Relaxed structures from a DFT study of a free-standing (001) film of 4 cation layers cut from monoclinic (P21/c) HfO2; with 2 H2O taken up on each face per 26 Å² cell

They can include metastable forms, forms that only their symmetry keeps from distorting, and reference structures, such as a clean host or a free molecule. Many lattices were held, and may come from another functional. Learned potentials proposed many of the starting structures, and made any amorphous part.

A film (8 H, 8 Hf and 20 O atoms), relaxed in r2SCAN+rVV10:
36
Lattice="5.0868 0 0 0 5.1829 0 0 0 26.2" pbc="T T F"
O 2.188 1.18 7.009
H 4.216 3.963 7.034
H 1.221 1.299 7.115
H 2.593 2.066 7.067
O 3.78 3.741 7.863
O 4.622 1.198 8.148
H 0.541 5.113 8.409
O 1.173 4.383 8.67
Hf 3.022 0.262 8.981
Hf 0.005 2.758 9.386
O 1.797 1.789 9.64
O 3.554 3.97 10.379
O 4.047 1.288 10.648
O 0.742 3.437 11.315
Hf 2.472 2.4 11.584
Hf 4.685 4.969 12.021
O 1.331 0.856 12.27
O 3.121 3.856 12.981
O 3.621 1.348 13.218
O 0.324 4.349 13.931
Hf 2.057 0.235 14.179
Hf 4.271 2.804 14.616
O 0.913 1.767 14.885
O 2.695 3.916 15.552
O 3.188 1.233 15.821
O 4.945 3.413 16.56
Hf 1.65 2.445 16.813
Hf 3.72 4.941 17.219
O 0.483 0.82 17.528
H 1.115 0.089 17.79
O 2.12 4.005 18.052
O 2.963 1.462 18.337
H 4.148 3.139 19.134
H 0.434 3.905 19.085
H 2.527 1.24 19.165
O 4.554 4.025 19.191

A film (8 H, 8 Hf and 20 O atoms), relaxed in r2SCAN+rVV10:
36
Lattice="5.0868 0 0 0 5.1829 0 0 0 26.2" pbc="T T F"
O 2.173 1.16 7.003
H 4.201 3.947 7.03
H 1.206 1.28 7.11
H 2.578 2.046 7.059
O 3.765 3.726 7.858
O 4.608 1.183 8.142
H 0.526 5.1 8.407
O 1.157 4.369 8.669
Hf 3.008 0.246 8.976
Hf 5.077 2.743 9.381
O 1.784 1.776 9.633
O 3.539 3.955 10.375
O 4.033 1.272 10.641
O 0.725 3.416 11.312
Hf 2.455 2.38 11.578
Hf 4.673 4.954 12.014
O 1.321 0.83 12.257
O 3.104 3.839 12.978
O 3.605 1.332 13.212
O 0.309 4.335 13.922
Hf 2.048 0.205 14.175
Hf 4.24 2.802 14.609
O 0.898 1.748 14.868
O 2.693 3.918 15.566
O 3.183 1.23 15.806
O 4.954 3.42 16.535
Hf 1.592 2.336 16.794
Hf 3.831 4.992 17.193
O 0.472 0.807 17.48
H 1.413 4.756 17.866
O 2.054 4.008 18.083
O 2.962 1.476 18.348
H 2.467 1.202 19.127
H 4.008 3.054 19.071
H 0.298 3.795 19.197
O 4.422 3.937 19.187

A film (8 H, 8 Hf and 20 O atoms), relaxed in r2SCAN+rVV10:
36
Lattice="5.0868 0 0 0 5.1829 0 0 0 26.2" pbc="T T F"
O 2.322 1.23 7.005
H 1.36 1.372 6.996
H 2.738 2.112 7.12
H 4.277 3.968 7.068
O 3.782 3.694 7.846
O 4.69 1.162 8.109
H 0.244 0.414 8.327
O 1.185 4.364 8.717
Hf 2.913 0.177 9.001
Hf 0.065 2.833 9.4
O 1.792 1.751 9.656
O 3.561 3.94 10.39
O 4.052 1.252 10.626
O 0.758 3.417 11.327
Hf 2.503 2.365 11.584
Hf 4.699 4.967 12.017
O 1.354 0.828 12.266
O 3.137 3.838 12.985
O 3.64 1.333 13.215
O 0.337 4.343 13.933
Hf 2.078 0.204 14.183
Hf 4.274 2.806 14.615
O 0.933 1.754 14.872
O 2.726 3.919 15.574
O 3.216 1.231 15.81
O 4.985 3.42 16.543
Hf 1.626 2.338 16.8
Hf 3.864 4.994 17.199
O 0.506 0.807 17.482
H 1.447 4.757 17.872
O 2.087 4.008 18.091
O 2.995 1.477 18.353
H 2.501 1.203 19.132
H 4.04 3.061 19.08
H 0.331 3.8 19.204
O 4.456 3.943 19.195
